Relaxed structures from a DFT study of EtSH adsorbed on bare C54-TiSi2(001)

They can include metastable forms and reference structures, such as a clean host or a free molecule. Learned potentials proposed many of the starting structures, and made any amorphous part.

A slab (C2H6SSi64Ti32), relaxed in r2SCAN+rVV10 with the first 48 atoms held:
105
Lattice="12.5473 0 0 -1.763 12.492 0 0 0 27" pbc="T T F"
Si 4.962 0.254 5
Ti 2.242 0.781 5
Si 12.07 1.307 5
Si 9.447 1.816 5
Ti 6.727 2.342 5
Si 4.008 2.869 5
Si 1.384 3.377 5
Ti 11.212 3.904 5
Si 8.493 4.43 5
Si 5.869 4.939 5
Ti 3.15 5.465 5
Si 0.43 5.992 5
Si 10.354 6.5 5
Ti 7.635 7.027 5
Si 4.915 7.553 5
Si 2.292 8.062 5
Ti -0.428 8.588 5
Si 9.4 9.115 5
Si 6.776 9.623 5
Ti 4.057 10.15 5
Si 1.337 10.676 5
Si -1.286 11.184 5
Ti 8.542 11.711 5
Si 5.822 12.238 5
Ti 0 0 7.127
Si 9.828 0.527 7.127
Si 7.204 1.035 7.127
Ti 4.485 1.562 7.127
Si 1.765 2.088 7.127
Si 11.689 2.596 7.127
Ti 8.97 3.123 7.127
Si 6.25 3.65 7.127
Si 3.627 4.158 7.127
Ti 0.907 4.684 7.127
Si 10.735 5.211 7.127
Si 8.112 5.719 7.127
Ti 5.392 6.246 7.127
Si 2.673 6.773 7.127
Si 0.049 7.281 7.127
Ti 9.877 7.808 7.127
Si 7.157 8.334 7.127
Si 4.534 8.842 7.127
Ti 1.815 9.369 7.127
Si -0.905 9.896 7.127
Si 9.019 10.404 7.127
Ti 6.299 10.931 7.127
Si 3.58 11.457 7.127
Si 0.956 11.965 7.127
Ti 6.277 0.001 9.247
Ti 2.696 3.123 9.248
Ti -0.879 6.247 9.247
Ti 8.087 9.368 9.248
Si 3.537 0.577 9.289
Si 0.906 1.079 9.274
Ti 10.756 1.562 9.349
Si 8.063 2.056 9.262
Si 5.428 2.544 9.288
Si -0.034 3.692 9.316
Si 9.88 4.197 9.253
Ti 7.178 4.685 9.349
Si 4.481 5.181 9.261
Si 1.852 5.669 9.293
Si 8.933 6.825 9.289
Si 6.298 7.319 9.261
Ti 3.603 7.808 9.349
Si 0.905 8.302 9.263
Si 10.822 8.789 9.285
Si 5.354 9.949 9.291
Si 2.725 10.44 9.262
Ti 0.026 10.93 9.34
Si 9.883 11.419 9.257
Si 7.245 11.913 9.29
Si 11.272 0.02 11.384
Ti 8.597 0.732 11.382
Si 3.172 1.924 11.437
Si 10.226 3.093 11.369
Si 7.711 3.165 11.4
Ti 5.039 3.866 11.385
Ti 9.339 5.514 11.388
Si 6.661 6.215 11.395
Si 4.147 6.291 11.395
Ti 1.445 6.986 11.392
Ti 5.761 8.642 11.39
Si 3.074 9.33 11.394
Si 0.56 9.424 11.395
Ti 10.418 10.096 11.387
Ti 2.179 11.758 11.397
Si -0.514 12.419 11.386
Si 5.853 1.181 11.469
Ti 0.379 2.378 11.473
Si 2.27 4.326 11.452
Si -0.47 5.097 11.484
Si 11.24 7.448 11.455
Si 8.506 8.185 11.47
Si 7.683 10.542 11.477
Si 4.912 11.316 11.474
S 0.465 2.348 14.037
H 10.631 2.564 14.306
H 0.44 3.667 14.314
H 11.213 0.911 14.505
C 11.389 1.949 14.796
C 11.401 2.127 16.301
H 11.594 3.166 16.573
H 10.429 1.846 16.714
H 12.165 1.505 16.766

A slab (C2H6SSi64Ti32), relaxed in r2SCAN+rVV10 with the first 48 atoms held:
105
Lattice="12.5473 0 0 -1.763 12.492 0 0 0 27" pbc="T T F"
Si 4.962 0.254 5
Ti 2.242 0.781 5
Si 12.07 1.307 5
Si 9.447 1.816 5
Ti 6.727 2.342 5
Si 4.008 2.869 5
Si 1.384 3.377 5
Ti 11.212 3.904 5
Si 8.493 4.43 5
Si 5.869 4.939 5
Ti 3.15 5.465 5
Si 0.43 5.992 5
Si 10.354 6.5 5
Ti 7.635 7.027 5
Si 4.915 7.553 5
Si 2.292 8.062 5
Ti -0.428 8.588 5
Si 9.4 9.115 5
Si 6.776 9.623 5
Ti 4.057 10.15 5
Si 1.337 10.676 5
Si -1.286 11.184 5
Ti 8.542 11.711 5
Si 5.822 12.238 5
Ti 0 0 7.127
Si 9.828 0.527 7.127
Si 7.204 1.035 7.127
Ti 4.485 1.562 7.127
Si 1.765 2.088 7.127
Si 11.689 2.596 7.127
Ti 8.97 3.123 7.127
Si 6.25 3.65 7.127
Si 3.627 4.158 7.127
Ti 0.907 4.684 7.127
Si 10.735 5.211 7.127
Si 8.112 5.719 7.127
Ti 5.392 6.246 7.127
Si 2.673 6.773 7.127
Si 0.049 7.281 7.127
Ti 9.877 7.808 7.127
Si 7.157 8.334 7.127
Si 4.534 8.842 7.127
Ti 1.815 9.369 7.127
Si -0.905 9.896 7.127
Si 9.019 10.404 7.127
Ti 6.299 10.931 7.127
Si 3.58 11.457 7.127
Si 0.956 11.965 7.127
Ti 6.271 -0.001 9.247
Ti 2.696 3.124 9.248
Ti 11.662 6.245 9.247
Ti 8.09 9.37 9.248
Si 3.54 0.578 9.293
Si 0.911 1.065 9.261
Ti 10.761 1.561 9.35
Si 8.058 2.051 9.255
Si 5.425 2.557 9.32
Si -0.036 3.703 9.288
Si 9.876 4.191 9.262
Ti 7.184 4.682 9.344
Si 4.486 5.166 9.277
Si 1.856 5.669 9.289
Si 8.932 6.825 9.291
Si 6.293 7.318 9.255
Ti 3.603 7.808 9.34
Si 0.904 8.298 9.262
Si 10.823 8.789 9.292
Si 5.355 9.949 9.283
Si 2.724 10.436 9.263
Ti 0.026 10.93 9.349
Si 9.879 11.418 9.261
Si 7.243 11.913 9.289
Si 11.278 0.03 11.395
Ti 8.6 0.733 11.388
Si 3.128 1.919 11.45
Ti 0.351 2.379 11.384
Si 10.225 3.081 11.399
Si 7.709 3.158 11.374
Si 2.212 4.326 11.432
Ti 9.344 5.515 11.383
Si 6.676 6.223 11.379
Si 4.151 6.322 11.389
Ti 1.451 6.981 11.397
Ti 5.758 8.641 11.383
Si 3.069 9.313 11.395
Si 0.554 9.408 11.394
Ti 10.413 10.094 11.39
Ti 2.186 11.753 11.392
Si -0.518 12.446 11.395
Si 5.865 1.144 11.483
Ti 5.014 3.873 11.484
Si -0.459 5.065 11.469
Si 11.268 7.421 11.475
Si 8.486 8.198 11.481
Si 7.668 10.554 11.469
Si 4.938 11.286 11.452
S 4.892 3.791 14.059
H 5.004 2.456 14.201
H 7.294 3.939 14.255
H 6.414 6.31 14.3
C 6.468 4.232 14.907
C 6.488 5.716 15.214
H 7.427 5.978 15.705
H 6.502 3.636 15.819
H 5.664 5.995 15.872

A slab (C2H6SSi64Ti32), relaxed in r2SCAN+rVV10 with the first 48 atoms held:
105
Lattice="12.5473 0 0 -1.763 12.492 0 0 0 27" pbc="T T F"
Si 4.962 0.254 5
Ti 2.242 0.781 5
Si 12.07 1.307 5
Si 9.447 1.816 5
Ti 6.727 2.342 5
Si 4.008 2.869 5
Si 1.384 3.377 5
Ti 11.212 3.904 5
Si 8.493 4.43 5
Si 5.869 4.939 5
Ti 3.15 5.465 5
Si 0.43 5.992 5
Si 10.354 6.5 5
Ti 7.635 7.027 5
Si 4.915 7.553 5
Si 2.292 8.062 5
Ti -0.428 8.588 5
Si 9.4 9.115 5
Si 6.776 9.623 5
Ti 4.057 10.15 5
Si 1.337 10.676 5
Si -1.286 11.184 5
Ti 8.542 11.711 5
Si 5.822 12.238 5
Ti 0 0 7.127
Si 9.828 0.527 7.127
Si 7.204 1.035 7.127
Ti 4.485 1.562 7.127
Si 1.765 2.088 7.127
Si 11.689 2.596 7.127
Ti 8.97 3.123 7.127
Si 6.25 3.65 7.127
Si 3.627 4.158 7.127
Ti 0.907 4.684 7.127
Si 10.735 5.211 7.127
Si 8.112 5.719 7.127
Ti 5.392 6.246 7.127
Si 2.673 6.773 7.127
Si 0.049 7.281 7.127
Ti 9.877 7.808 7.127
Si 7.157 8.334 7.127
Si 4.534 8.842 7.127
Ti 1.815 9.369 7.127
Si -0.905 9.896 7.127
Si 9.019 10.404 7.127
Ti 6.299 10.931 7.127
Si 3.58 11.457 7.127
Si 0.956 11.965 7.127
Ti 2.699 3.123 9.244
Ti 11.664 6.244 9.248
Ti 8.092 9.37 9.248
Ti 4.511 12.491 9.249
Si 3.545 0.567 9.314
Si 0.911 1.068 9.259
Si 8.06 2.057 9.26
Si 5.429 2.546 9.291
Si -0.036 3.702 9.288
Si 9.876 4.196 9.261
Ti 7.181 4.685 9.349
Si 4.483 5.179 9.264
Si 1.853 5.666 9.287
Si 8.93 6.825 9.291
Si 6.301 7.317 9.262
Ti 3.604 7.807 9.338
Si 0.916 8.293 9.253
Si 10.822 8.788 9.291
Si 5.348 9.949 9.292
Si 2.722 10.448 9.278
Ti 0.023 10.932 9.347
Si 9.878 11.423 9.262
Si 7.245 11.912 9.288
Ti 10.758 1.561 9.352
Si 11.303 0.041 11.399
Ti 8.619 0.742 11.384
Ti 0.369 2.393 11.386
Si 10.236 3.093 11.395
Si 7.723 3.166 11.395
Ti 5.018 3.857 11.392
Ti 9.338 5.518 11.389
Si 6.648 6.206 11.394
Si 4.133 6.302 11.397
Ti 1.45 6.975 11.389
Ti 5.752 8.633 11.396
Si 3.059 9.29 11.391
Si 0.528 9.385 11.368
Ti 10.411 10.098 11.383
Si 4.974 11.303 11.45
Si -0.489 12.461 11.388
Si 5.857 1.205 11.451
Si 3.106 1.962 11.47
Si 2.275 4.32 11.457
Si -0.459 5.061 11.468
Si 11.262 7.414 11.48
Si 8.487 8.194 11.475
Si 7.662 10.55 11.469
Ti 2.193 11.753 11.479
S 2.18 11.91 14.044
H 0.792 9.961 14.297
H 3.176 11.061 14.364
H -0.076 11.48 14.524
C 0.826 10.929 14.801
C 0.978 10.8 16.302
H 1.891 10.26 16.56
H 0.133 10.243 16.713
H 1.013 11.777 16.783

A slab (C2H6SSi64Ti32), relaxed in r2SCAN+rVV10 with the first 48 atoms held:
105
Lattice="12.5473 0 0 -1.763 12.492 0 0 0 27" pbc="T T F"
Si 4.962 0.254 5
Ti 2.242 0.781 5
Si 12.07 1.307 5
Si 9.447 1.816 5
Ti 6.727 2.342 5
Si 4.008 2.869 5
Si 1.384 3.377 5
Ti 11.212 3.904 5
Si 8.493 4.43 5
Si 5.869 4.939 5
Ti 3.15 5.465 5
Si 0.43 5.992 5
Si 10.354 6.5 5
Ti 7.635 7.027 5
Si 4.915 7.553 5
Si 2.292 8.062 5
Ti -0.428 8.588 5
Si 9.4 9.115 5
Si 6.776 9.623 5
Ti 4.057 10.15 5
Si 1.337 10.676 5
Si -1.286 11.184 5
Ti 8.542 11.711 5
Si 5.822 12.238 5
Ti 0 0 7.127
Si 9.828 0.527 7.127
Si 7.204 1.035 7.127
Ti 4.485 1.562 7.127
Si 1.765 2.088 7.127
Si 11.689 2.596 7.127
Ti 8.97 3.123 7.127
Si 6.25 3.65 7.127
Si 3.627 4.158 7.127
Ti 0.907 4.684 7.127
Si 10.735 5.211 7.127
Si 8.112 5.719 7.127
Ti 5.392 6.246 7.127
Si 2.673 6.773 7.127
Si 0.049 7.281 7.127
Ti 9.877 7.808 7.127
Si 7.157 8.334 7.127
Si 4.534 8.842 7.127
Ti 1.815 9.369 7.127
Si -0.905 9.896 7.127
Si 9.019 10.404 7.127
Ti 6.299 10.931 7.127
Si 3.58 11.457 7.127
Si 0.956 11.965 7.127
Ti 2.7 3.124 9.248
Ti -0.879 6.244 9.248
Ti 8.091 9.371 9.244
Ti 4.507 12.49 9.245
Si 3.538 0.579 9.291
Si 0.91 1.07 9.261
Ti 10.76 1.562 9.343
Si 8.074 2.048 9.254
Si 5.429 2.544 9.292
Si -0.045 3.702 9.289
Si 9.878 4.204 9.279
Ti 7.179 4.684 9.347
Si 4.487 5.177 9.264
Si 1.854 5.665 9.287
Si 8.941 6.812 9.324
Si 6.304 7.313 9.26
Si 0.905 8.304 9.259
Si 10.822 8.792 9.292
Si 5.357 9.948 9.286
Si 2.721 10.441 9.261
Ti 0.027 10.931 9.347
Si 9.877 11.422 9.264
Si 7.244 11.914 9.283
Ti 3.603 7.806 9.351
Si 11.294 0.05 11.399
Ti 8.604 0.728 11.388
Ti 0.359 2.382 11.39
Si 7.67 3.13 11.37
Si 10.2 3.052 11.388
Ti 5.014 3.852 11.388
Si -0.398 5.051 11.447
Si 6.684 6.222 11.388
Si 4.161 6.293 11.397
Ti 1.472 6.991 11.38
Ti 5.757 8.64 11.386
Si 3.074 9.335 11.393
Si 0.56 9.411 11.394
Ti 10.407 10.098 11.392
Si 7.655 10.58 11.449
Ti 2.182 11.763 11.389
Si -0.505 12.45 11.393
Si 5.863 1.164 11.476
Si 3.095 1.947 11.473
Si 2.261 4.306 11.466
Ti 9.359 5.508 11.482
Si 11.261 7.447 11.453
Si 8.469 8.234 11.487
Si 4.931 11.302 11.462
S 8.961 5.529 14.04
H 8.707 6.848 14.164
H 11.174 3.588 14.26
H 11.263 6.09 14.456
C 10.526 5.507 15.009
C 10.981 4.077 15.217
H 10.234 3.495 15.757
H 11.909 4.069 15.791
H 10.303 5.996 15.958

A slab (C2H6SSi64Ti32), relaxed in rev-vdW-DF2 with the first 48 atoms held:
105
Lattice="12.6175 0 0 -1.7729 12.5619 0 0 0 27.1512" pbc="T T F"
Si 4.99 0.255 5.028
Ti 2.255 0.785 5.028
Si 12.138 1.314 5.028
Si 9.5 1.826 5.028
Ti 6.765 2.355 5.028
Si 4.03 2.885 5.028
Si 1.392 3.396 5.028
Ti 11.275 3.926 5.028
Si 8.541 4.455 5.028
Si 5.902 4.967 5.028
Ti 3.168 5.496 5.028
Si 0.432 6.026 5.028
Si 10.412 6.536 5.028
Ti 7.678 7.066 5.028
Si 4.942 7.595 5.028
Si 2.305 8.107 5.028
Ti -0.43 8.636 5.028
Si 9.453 9.166 5.028
Si 6.814 9.677 5.028
Ti 4.08 10.207 5.028
Si 1.344 10.736 5.028
Si -1.293 11.247 5.028
Ti 8.59 11.777 5.028
Si 5.855 12.306 5.028
Ti 0 0 7.167
Si 9.883 0.53 7.167
Si 7.244 1.041 7.167
Ti 4.51 1.571 7.167
Si 1.775 2.1 7.167
Si 11.755 2.611 7.167
Ti 9.02 3.141 7.167
Si 6.285 3.67 7.167
Si 3.647 4.181 7.167
Ti 0.912 4.71 7.167
Si 10.795 5.24 7.167
Si 8.157 5.751 7.167
Ti 5.422 6.281 7.167
Si 2.688 6.811 7.167
Si 0.049 7.322 7.167
Ti 9.932 7.852 7.167
Si 7.197 8.381 7.167
Si 4.559 8.892 7.167
Ti 1.825 9.421 7.167
Si -0.91 9.951 7.167
Si 9.069 10.462 7.167
Ti 6.334 10.992 7.167
Si 3.6 11.521 7.167
Si 0.961 12.032 7.167
Ti 6.314 -0.001 9.299
Si 3.565 0.572 9.336
Si 0.909 1.077 9.327
Si 8.113 2.075 9.314
Si 5.453 2.56 9.336
Ti 2.712 3.14 9.305
Si 9.928 4.216 9.306
Si 4.509 5.216 9.313
Si 1.854 5.708 9.34
Ti -0.886 6.284 9.299
Si 8.989 6.861 9.339
Si 6.33 7.353 9.314
Si 0.912 8.357 9.315
Si 10.875 8.844 9.334
Ti 8.132 9.421 9.3
Si 5.391 10 9.341
Si 2.738 10.491 9.315
Si 9.941 11.489 9.31
Si 7.279 11.982 9.339
Ti 10.818 1.572 9.393
Si -0.027 3.712 9.365
Ti 7.216 4.711 9.394
Ti 3.624 7.851 9.393
Ti 0.026 10.992 9.384
Ti 8.637 0.745 11.435
Si 10.295 3.095 11.435
Ti 5.054 3.89 11.436
Ti 9.4 5.54 11.443
Ti 1.441 7.036 11.446
Ti 5.801 8.68 11.445
Ti 10.466 10.16 11.441
Si 11.329 0.039 11.45
Si 5.88 1.195 11.533
Si 3.212 1.901 11.489
Ti 0.388 2.385 11.517
Si 7.75 3.205 11.465
Si 2.239 4.377 11.504
Si 6.705 6.229 11.461
Si 4.159 6.341 11.463
Si 11.289 7.503 11.518
Si 8.567 8.223 11.533
Si 3.098 9.357 11.459
Si 0.554 9.502 11.46
Si 7.702 10.614 11.537
Si 4.961 11.371 11.536
Ti 2.206 11.813 11.451
Si -0.506 12.472 11.457
Si -0.465 5.13 11.554
S 0.495 2.394 14.076
H 10.706 2.474 14.316
H 0.393 3.728 14.328
H 11.393 0.861 14.606
C 11.5 1.929 14.849
C 11.481 2.184 16.346
H 11.6 3.255 16.569
H 10.518 1.859 16.768
H 12.284 1.636 16.857

A slab (C2H6SSi64Ti32), relaxed in vdW-DF2 with the first 48 atoms held:
105
Lattice="12.8861 0 0 -1.8106 12.8293 0 0 0 27.729" pbc="T T F"
Si 5.096 0.261 5.135
Ti 2.303 0.802 5.135
Si 12.396 1.342 5.135
Si 9.702 1.865 5.135
Ti 6.909 2.405 5.135
Si 4.116 2.946 5.135
Si 1.421 3.468 5.135
Ti 11.515 4.009 5.135
Si 8.722 4.55 5.135
Si 6.028 5.072 5.135
Ti 3.235 5.613 5.135
Si 0.442 6.154 5.135
Si 10.634 6.676 5.135
Ti 7.841 7.217 5.135
Si 5.048 7.757 5.135
Si 2.354 8.28 5.135
Ti -0.44 8.82 5.135
Si 9.654 9.361 5.135
Si 6.959 9.883 5.135
Ti 4.166 10.424 5.135
Si 1.373 10.964 5.135
Si -1.321 11.486 5.135
Ti 8.773 12.027 5.135
Si 5.979 12.568 5.135
Ti 0 0 7.319
Si 10.093 0.541 7.319
Si 7.399 1.063 7.319
Ti 4.606 1.604 7.319
Si 1.813 2.144 7.319
Si 12.005 2.666 7.319
Ti 9.212 3.207 7.319
Si 6.419 3.749 7.319
Si 3.725 4.27 7.319
Ti 0.931 4.811 7.319
Si 11.025 5.352 7.319
Si 8.331 5.873 7.319
Ti 5.538 6.415 7.319
Si 2.745 6.956 7.319
Si 0.05 7.478 7.319
Ti 10.144 8.019 7.319
Si 7.35 8.559 7.319
Si 4.656 9.081 7.319
Ti 1.864 9.622 7.319
Si -0.929 10.163 7.319
Si 9.262 10.685 7.319
Ti 6.469 11.226 7.319
Si 3.677 11.766 7.319
Si 0.982 12.288 7.319
Si 10.056 4.369 9.428
Si 3.657 0.542 9.465
Ti 10.995 1.649 9.544
Si 8.222 2.203 9.517
Si 5.629 2.599 9.545
Ti 2.8 3.203 9.518
Si 0.12 3.695 9.466
Si 4.61 5.397 9.477
Si 1.804 5.866 9.539
Si 9.146 7.057 9.492
Si 6.509 7.388 9.516
Ti 3.69 8.027 9.508
Si 11.102 9.033 9.466
Si 5.658 10.127 9.496
Si 2.683 10.684 9.483
Si 10.206 11.757 9.452
Si 7.283 12.339 9.476
Si 0.875 1.05 9.562
Ti 7.399 4.782 9.578
Ti 11.973 6.388 9.584
Si 0.944 8.584 9.56
Ti 8.299 9.656 9.571
Ti 0.002 11.23 9.572
Ti 4.619 12.784 9.614
Si 4.145 10.267 11.348
Si 11.408 3.769 11.371
Si 8.882 12.343 11.413
Ti 4.88 3.973 11.53
Ti 8.494 0.769 11.619
Si 3.247 1.626 11.604
Ti 9.622 5.76 11.611
Si 4.063 6.548 11.627
Ti 6.149 8.706 11.628
Ti 10.678 10.432 11.576
Ti 2.24 12.041 11.625
Ti 0.748 2.519 11.74
Si 2.267 4.708 11.664
Si 6.561 6.083 11.719
Ti 1.305 7.166 11.683
Si 11.52 7.993 11.661
Si 0.75 9.758 11.718
Si -0.745 12.728 11.714
Si 8.828 3.307 11.761
Si 9.023 8.275 11.752
Si 5.699 1.525 11.865
Si 8.096 10.289 12.512
Si -0.796 5.873 12.563
Si 4.681 12.294 12.639
H 11.045 2.104 14.116
S 0.553 2.499 14.381
H 11.943 0.655 14.589
H 0.164 3.783 14.598
C 11.788 1.712 14.811
C 11.391 1.943 16.271
H 10.446 1.432 16.473
H 11.25 3.006 16.479
H 12.146 1.554 16.956

A slab (C2H6SSi64Ti32), relaxed in optB88-vdW with the first 48 atoms held:
105
Lattice="12.6778 0 0 -1.7814 12.6219 0 0 0 27.2808" pbc="T T F"
Si 5.014 0.257 5.052
Ti 2.265 0.789 5.052
Si 12.195 1.321 5.052
Si 9.545 1.835 5.052
Ti 6.797 2.366 5.052
Si 4.05 2.899 5.052
Si 1.398 3.412 5.052
Ti 11.329 3.945 5.052
Si 8.581 4.476 5.052
Si 5.93 4.99 5.052
Ti 3.183 5.522 5.052
Si 0.434 6.054 5.052
Si 10.462 6.568 5.052
Ti 7.714 7.1 5.052
Si 4.966 7.632 5.052
Si 2.316 8.146 5.052
Ti -0.433 8.677 5.052
Si 9.498 9.21 5.052
Si 6.847 9.723 5.052
Ti 4.099 10.256 5.052
Si 1.351 10.787 5.052
Si -1.299 11.3 5.052
Ti 8.631 11.833 5.052
Si 5.883 12.365 5.052
Ti 0 0 7.201
Si 9.93 0.532 7.201
Si 7.279 1.046 7.201
Ti 4.532 1.578 7.201
Si 1.783 2.11 7.201
Si 11.811 2.623 7.201
Ti 9.063 3.156 7.201
Si 6.315 3.688 7.201
Si 3.665 4.201 7.201
Ti 0.916 4.733 7.201
Si 10.847 5.265 7.201
Si 8.196 5.779 7.201
Ti 5.448 6.311 7.201
Si 2.701 6.843 7.201
Si 0.049 7.357 7.201
Ti 9.98 7.889 7.201
Si 7.231 8.421 7.201
Si 4.581 8.934 7.201
Ti 1.834 9.466 7.201
Si -0.914 9.999 7.201
Si 9.113 10.512 7.201
Ti 6.364 11.045 7.201
Si 3.617 11.576 7.201
Si 0.966 12.089 7.201
Si 3.578 0.554 9.335
Si 8.127 2.143 9.341
Si 5.462 2.558 9.349
Si 10.015 4.179 9.338
Ti -0.873 6.307 9.313
Si 9.04 6.866 9.345
Si 0.928 8.402 9.346
Si 2.765 10.513 9.329
Si 10.078 11.517 9.338
Si 7.184 12.14 9.325
Ti 4.552 12.62 9.344
Si 0.89 1.074 9.41
Ti 10.882 1.573 9.404
Ti 2.721 3.153 9.372
Si -0.008 3.718 9.392
Ti 7.25 4.748 9.397
Si 4.55 5.217 9.357
Si 1.879 5.748 9.357
Si 6.39 7.372 9.381
Ti 3.668 7.862 9.441
Si 10.937 8.861 9.379
Si 5.438 10.062 9.442
Ti 0.024 11.036 9.432
Ti 8.174 9.481 9.475
Si 8.676 11.996 11.229
Ti 5.099 3.821 11.441
Ti 9.565 5.497 11.445
Ti 2.116 11.8 11.429
Ti 8.404 0.852 11.471
Si 3.211 1.717 11.457
Si 10.377 2.991 11.461
Si 7.859 3.39 11.488
Si 2.191 4.524 11.532
Si 6.773 6.203 11.533
Si 4.18 6.256 11.538
Ti 1.474 7.089 11.46
Ti 5.786 8.666 11.504
Si 3.143 9.431 11.477
Si 0.599 9.535 11.494
Ti 10.539 10.179 11.506
Si -0.743 12.51 11.52
Si 5.692 1.083 11.612
Ti 0.51 2.474 11.576
Si -0.433 5.145 11.55
Si 11.459 7.529 11.569
Si 8.94 7.961 11.558
Si 4.883 11.426 11.681
Si 7.926 9.943 12.262
S 0.468 2.247 14.127
H 11.703 0.377 14.161
H 10.756 1.874 14.178
H 0.078 3.481 14.544
C 11.604 1.357 14.642
C 11.469 1.246 16.152
H 10.561 0.68 16.396
H 12.326 0.726 16.591
H 11.387 2.233 16.622

The free adsorbate (C2H6S), relaxed in optB88-vdW:
9
C2H6S
C -0.896 -0.337 0.147
C 0.236 0.573 -0.309
S 1.799 0.342 0.623
H -1.814 -0.116 -0.412
H -0.644 -1.39 -0.022
H -1.099 -0.206 1.215
H 0.439 0.455 -1.378
H -0.016 1.627 -0.139
H 1.994 -0.949 0.274
